Relaxed surfaces of HfCuZr (P4/nmm)

Miller indices refer to the conventional cell with roughly a = 3.2 Å, c = 11.2 Å. A slab's termination, or an adsorbate's site, needn't be the most stable one. Unless it was free, the lattice is the bulk crystal's, which may come from another functional.

A (001) slab (2 Cu, 2 Hf and 2 Zr atoms), relaxed in r2SCAN:
6
Lattice="3.1859 0 0 0 3.1859 0 0 0 23.9992" pbc="T T F"
Zr 1.593 0 7.59
Cu 0 1.593 9.304
Hf 1.593 0 10.973
Hf 0 1.593 13.026
Cu 1.593 0 14.695
Zr 0 1.593 16.409

A (110) slab (10 Cu, 10 Hf and 10 Zr atoms), relaxed in r2SCAN:
30
Lattice="4.5055 0 0 0 11.1789 0 0 0 24.0111" pbc="T T F"
Hf 1.126 1.108 7.581
Zr 1.126 4.445 7.572
Zr 3.379 6.734 7.572
Hf 3.379 10.071 7.581
Cu 3.379 2.724 7.666
Cu 1.126 8.455 7.666
Hf 3.379 1.022 9.739
Cu 1.126 2.696 9.718
Cu 3.379 8.483 9.718
Hf 1.126 10.157 9.739
Zr 3.379 4.501 9.753
Zr 1.126 6.678 9.753
Hf 1.126 1.043 12.006
Cu 3.379 2.698 12.006
Zr 1.126 4.499 12.006
Zr 3.379 6.68 12.006
Cu 1.126 8.481 12.006
Hf 3.379 10.136 12.006
Hf 3.379 1.022 14.273
Cu 1.126 2.696 14.293
Zr 3.379 4.501 14.258
Zr 1.126 6.678 14.258
Cu 3.379 8.483 14.293
Hf 1.126 10.157 14.273
Cu 3.379 2.724 16.345
Cu 1.126 8.455 16.345
Hf 1.126 1.108 16.43
Zr 1.126 4.445 16.439
Zr 3.379 6.734 16.439
Hf 3.379 10.071 16.43

A (103) slab (10 Cu, 10 Hf and 10 Zr atoms), relaxed in r2SCAN:
30
Lattice="3.1859 0 0 0 14.7077 0 0 0 24.8917" pbc="T T F"
Zr 1.593 3.471 7.564
Zr 0 6.175 7.62
Hf 0 10.817 7.613
Hf 1.593 13.456 7.654
Cu 0 1.067 7.779
Cu 1.593 8.513 7.839
Cu 0 13.641 9.83
Cu 1.593 6.407 9.899
Zr 1.593 1.361 9.976
Hf 0 8.762 10.015
Zr 0 4.047 10.122
Hf 1.593 11.368 10.118
Hf 0 6.663 12.317
Zr 1.593 13.974 12.31
Cu 0 11.587 12.406
Cu 1.593 4.372 12.485
Zr 0 1.985 12.582
Hf 1.593 9.295 12.575
Hf 0 4.59 14.774
Zr 1.593 11.911 14.77
Hf 1.593 7.196 14.877
Zr 0 14.598 14.916
Cu 0 9.551 14.993
Cu 1.593 2.317 15.061
Cu 1.593 0.184 17.113
Cu 0 7.445 17.053
Hf 0 2.502 17.238
Hf 1.593 5.141 17.279
Zr 1.593 9.783 17.272
Zr 0 12.487 17.328

A (100) slab (10 Cu, 10 Hf and 10 Zr atoms), relaxed in r2SCAN:
30
Lattice="3.1859 0 0 0 11.1789 0 0 0 29.3366" pbc="T T F"
Hf 1.593 1.081 7.606
Zr 1.593 4.509 7.593
Cu 1.593 8.526 7.623
Zr 0 6.7 9.042
Cu 0 2.694 9.08
Hf 0 10.19 9.093
Hf 1.593 1.065 10.717
Zr 1.593 4.521 10.685
Cu 1.593 8.468 10.759
Cu 0 2.729 12.284
Zr 0 6.68 12.281
Hf 0 10.154 12.282
Cu 1.593 8.465 13.831
Hf 1.593 1.046 13.88
Zr 1.593 4.5 13.87
Cu 0 2.714 15.506
Zr 0 6.678 15.467
Hf 0 10.132 15.457
Hf 1.593 1.025 17.055
Zr 1.593 4.499 17.056
Cu 1.593 8.45 17.053
Cu 0 2.711 18.578
Hf 0 10.114 18.619
Zr 0 6.658 18.651
Hf 1.593 0.989 20.244
Zr 1.593 4.479 20.295
Cu 1.593 8.485 20.257
Cu 0 2.653 21.714
Zr 0 6.67 21.744
Hf 0 10.098 21.731

A (101) slab (20 Cu, 20 Hf and 20 Zr atoms), relaxed in r2SCAN:
60
Lattice="3.1859 0 0 0 23.248 0 0 0 30.367" pbc="T T F"
Cu 0 2.548 7.725
Cu 1.593 8.344 7.725
Zr 0 6.015 8.59
Hf 1.593 11.554 8.595
Hf 1.593 0.376 8.687
Zr 0 17.658 8.721
Zr 1.593 15.095 9.463
Hf 0 21.12 9.526
Zr 1.593 3.575 9.629
Hf 0 9.253 9.624
Cu 0 12.883 10.281
Cu 1.593 19.06 10.469
Cu 0 1.29 10.698
Cu 1.593 7.11 10.663
Zr 0 16.746 11.611
Hf 1.593 10.91 11.652
Hf 1.593 22.516 11.685
Zr 0 5.127 11.778
Zr 1.593 14.172 12.468
Hf 0 8.441 12.602
Hf 0 20.053 12.559
Zr 1.593 2.58 12.665
Cu 0 12.031 13.648
Cu 0 0.459 13.704
Cu 1.593 6.414 13.733
Cu 1.593 18.061 13.718
Zr 0 15.859 14.614
Hf 1.593 9.992 14.688
Hf 1.593 21.607 14.693
Zr 0 4.221 14.795
Zr 1.593 13.351 15.572
Hf 0 7.58 15.679
Hf 0 19.213 15.674
Zr 1.593 1.713 15.753
Cu 0 11.158 16.634
Cu 0 22.76 16.649
Cu 1.593 5.541 16.719
Cu 1.593 17.113 16.663
Zr 0 14.992 17.702
Hf 1.593 9.131 17.765
Hf 1.593 20.767 17.808
Zr 0 3.4 17.899
Zr 1.593 12.445 18.589
Hf 0 6.663 18.715
Hf 0 18.304 18.682
Zr 1.593 0.826 18.756
Cu 0 10.463 19.704
Cu 1.593 16.282 19.669
Cu 0 21.761 19.898
Cu 1.593 4.69 20.086
Hf 1.593 8.32 20.743
Zr 0 13.997 20.738
Hf 1.593 19.7 20.841
Zr 0 2.477 20.904
Zr 1.593 23.162 21.647
Hf 0 17.197 21.68
Hf 0 6.018 21.772
Zr 1.593 11.557 21.777
Cu 0 9.228 22.642
Cu 1.593 15.024 22.642

A (102) slab (10 Cu, 10 Hf and 10 Zr atoms), relaxed in r2SCAN with the first 12 atoms held:
30
Lattice="3.1859 0 0 0 12.8673 0 0 0 28.3425" pbc="T T F"
Hf 1.593 9.037 11.627
Hf 0 6.443 11.981
Cu 1.593 4.204 12.539
Zr 0 1.859 13.036
Zr 1.593 12.044 13.34
Cu 0 9.698 13.837
Hf 1.593 7.46 14.395
Hf 0 4.865 14.749
Cu 1.593 2.626 15.307
Zr 0 0.281 15.804
Zr 1.593 10.466 16.108
Cu 0 8.121 16.605
Zr 0 4.974 7.652
Zr 1.593 2.364 7.843
Cu 0 0.074 8.502
Hf 1.593 10.653 8.839
Hf 0 8.044 9.242
Cu 1.593 5.828 9.76
Zr 0 3.403 10.29
Zr 1.593 0.737 10.614
Cu 0 11.22 10.968
Hf 1.593 5.884 17.152
Hf 0 3.307 17.484
Cu 1.593 1.125 18.015
Zr 0 11.548 18.553
Zr 1.593 8.878 18.924
Cu 0 6.505 19.242
Hf 1.593 4.235 19.86
Hf 0 1.626 20.175
Cu 1.593 12.189 20.633

A (116) slab (16 Cu, 16 Hf and 16 Zr atoms), relaxed in r2SCAN:
48
Lattice="4.5055 0 0 0 17.5404 0 0 0 25.2941" pbc="T T F"
Zr 1.126 2.049 7.562
Hf 1.126 10.806 7.653
Cu 1.126 16.661 7.824
Zr 1.126 5.181 7.908
Cu 1.126 7.997 7.89
Hf 1.126 13.875 7.893
Cu 3.379 14.981 8.842
Zr 3.379 0.3 8.906
Cu 3.379 6.254 9.047
Hf 3.379 9.102 8.989
Zr 3.379 3.396 9.112
Hf 3.379 12.144 9.122
Hf 1.126 7.35 10.428
Zr 1.126 16.072 10.382
Cu 1.126 13.192 10.473
Zr 1.126 1.713 10.602
Cu 1.126 4.571 10.565
Hf 1.126 10.436 10.616
Hf 3.379 5.601 11.831
Cu 3.379 11.5 11.837
Zr 3.379 14.331 11.801
Cu 3.379 2.837 11.933
Hf 3.379 8.666 12.008
Zr 3.379 17.459 12.007
Hf 1.126 3.847 13.286
Zr 1.126 12.595 13.287
Cu 1.126 9.676 13.361
Cu 1.126 1.013 13.457
Hf 1.126 6.912 13.463
Zr 1.126 15.723 13.493
Hf 3.379 2.077 14.678
Cu 3.379 7.942 14.729
Zr 3.379 10.8 14.692
Cu 3.379 16.861 14.821
Hf 3.379 5.163 14.866
Zr 3.379 13.981 14.912
Hf 1.126 0.369 16.172
Cu 1.126 6.259 16.247
Zr 1.126 9.117 16.182
Hf 1.126 3.411 16.306
Zr 1.126 12.213 16.388
Cu 1.126 15.073 16.452
Cu 3.379 4.516 17.404
Zr 3.379 7.333 17.386
Hf 3.379 16.179 17.401
Cu 3.379 13.393 17.47
Hf 3.379 1.708 17.641
Zr 3.379 10.464 17.732

A (111) slab (10 Cu, 10 Hf and 10 Zr atoms), relaxed in r2SCAN:
30
Lattice="4.5055 0 0 2.2528 11.4036 0 0 0 25.6113" pbc="T T F"
Zr 3.379 6.51 7.711
Cu 5.632 8.063 8
Hf 3.379 9.613 8.266
Hf 3.379 0.355 8.778
Cu 1.126 1.942 9.123
Zr 3.379 3.701 9.144
Zr 5.632 5.773 9.651
Cu 3.379 7.68 10.12
Hf 5.632 9.221 10.415
Hf 3.379 11.242 10.817
Cu 3.379 1.633 11.121
Zr 1.126 3.263 11.486
Zr 3.379 5.396 11.814
Cu 5.632 7.13 12.216
Hf 3.379 8.799 12.65
Hf 5.632 10.894 12.961
Cu 1.126 1.158 13.395
Zr 3.379 2.892 13.797
Zr 1.126 5.025 14.126
Cu 3.379 6.655 14.49
Hf 5.632 8.45 14.794
Hf 3.379 10.471 15.196
Cu 3.379 0.608 15.491
Zr 1.126 2.516 15.961
Zr 3.379 4.588 16.467
Cu 5.632 6.347 16.488
Hf 3.379 7.934 16.834
Hf 5.632 10.079 17.346
Cu 1.126 0.225 17.611
Zr 3.379 1.779 17.9

A (213) slab (16 Cu, 16 Hf and 16 Zr atoms), relaxed in r2SCAN:
48
Lattice="7.1239 0 0 -1.4248 11.9682 0 0 0 24.4288" pbc="T T F"
Hf 4.945 1.944 7.695
Zr 4.181 8.103 7.689
Cu -0.08 3.778 7.844
Zr 2.196 5.622 7.845
Cu -0.821 9.91 7.806
Hf 1.425 11.655 7.85
Cu 3.71 10.588 8.558
Cu 4.421 4.334 8.692
Zr 1.428 8.525 8.746
Hf 2.181 2.505 8.811
Zr -0.712 6.246 8.896
Hf 0.033 0.297 8.994
Hf 6.385 2.971 10.222
Zr 5.682 9.009 10.209
Hf 4.294 0.754 10.339
Cu 1.318 4.81 10.335
Zr 3.602 6.71 10.339
Cu 0.617 10.923 10.347
Hf 3.588 3.543 11.437
Zr 2.878 9.564 11.384
Hf 1.462 1.364 11.55
Cu 5.868 5.429 11.524
Zr 0.742 7.288 11.523
Cu 5.154 11.538 11.529
Hf 0.675 3.979 12.879
Cu 2.682 5.773 12.9
Zr -0.03 10.023 12.906
Cu 1.968 11.883 12.905
Hf 5.673 1.8 12.992
Zr 4.958 7.747 13.045
Cu 0.82 0.533 14.094
Hf 4.967 4.589 14.09
Cu 0.096 6.389 14.082
Zr 4.234 10.601 14.09
Hf 2.876 2.371 14.207
Zr 2.154 8.302 14.219
Hf 2.104 5.046 15.435
Zr 1.424 11.065 15.533
Hf -0.044 2.838 15.617
Cu 4.84 1.009 15.736
Zr -0.716 8.786 15.682
Cu 4.126 6.723 15.871
Cu 2.217 1.565 16.585
Hf 6.411 5.656 16.579
Cu 1.533 7.401 16.623
Zr 5.64 11.689 16.583
Hf 4.316 3.399 16.734
Zr 3.655 9.208 16.74

A (203) slab (16 Cu, 16 Hf and 16 Zr atoms), relaxed in r2SCAN with the first 18 atoms held:
48
Lattice="3.1859 0 0 0 24.315 0 0 0 27.3738" pbc="T T F"
Zr 1.593 2.885 11.79
Hf 1.593 11.235 11.894
Cu 1.593 19.32 11.886
Hf 0 8.697 12.542
Cu 0 0.612 12.55
Zr 0 17.047 12.646
Zr 1.593 14.416 13.254
Cu 1.593 6.537 13.351
Hf 1.593 22.766 13.359
Cu 0 12.143 14.015
Hf 0 20.229 14.007
Zr 0 4.263 14.111
Zr 1.593 1.633 14.719
Hf 1.593 9.982 14.824
Cu 1.593 18.068 14.815
Hf 0 7.445 15.471
Cu 0 23.674 15.48
Zr 0 15.795 15.576
Hf 1.593 0.969 7.652
Hf 0 22.785 8.206
Zr 0 6.781 8.399
Zr 1.593 4.158 8.872
Hf 1.593 12.521 9.088
Cu 1.593 20.646 9.088
Cu 0 1.869 9.611
Hf 0 9.999 9.621
Zr 0 18.354 9.722
Zr 1.593 15.709 10.341
Cu 1.593 7.862 10.399
Hf 1.593 24.012 10.463
Cu 0 13.42 11.048
Hf 0 21.49 11.098
Zr 0 5.512 11.189
Zr 1.593 13.183 16.145
Cu 1.593 5.319 16.287
Hf 1.593 21.474 16.278
Cu 0 10.992 16.85
Hf 0 18.946 16.947
Zr 0 2.949 17.041
Cu 1.593 16.659 17.597
Zr 1.593 0.339 17.657
Hf 1.593 8.726 17.724
Cu 0 22.281 18.242
Hf 0 6.197 18.388
Zr 0 14.36 18.477
Cu 1.593 3.968 18.989
Zr 1.593 11.743 19.048
Cu 0 9.353 19.737
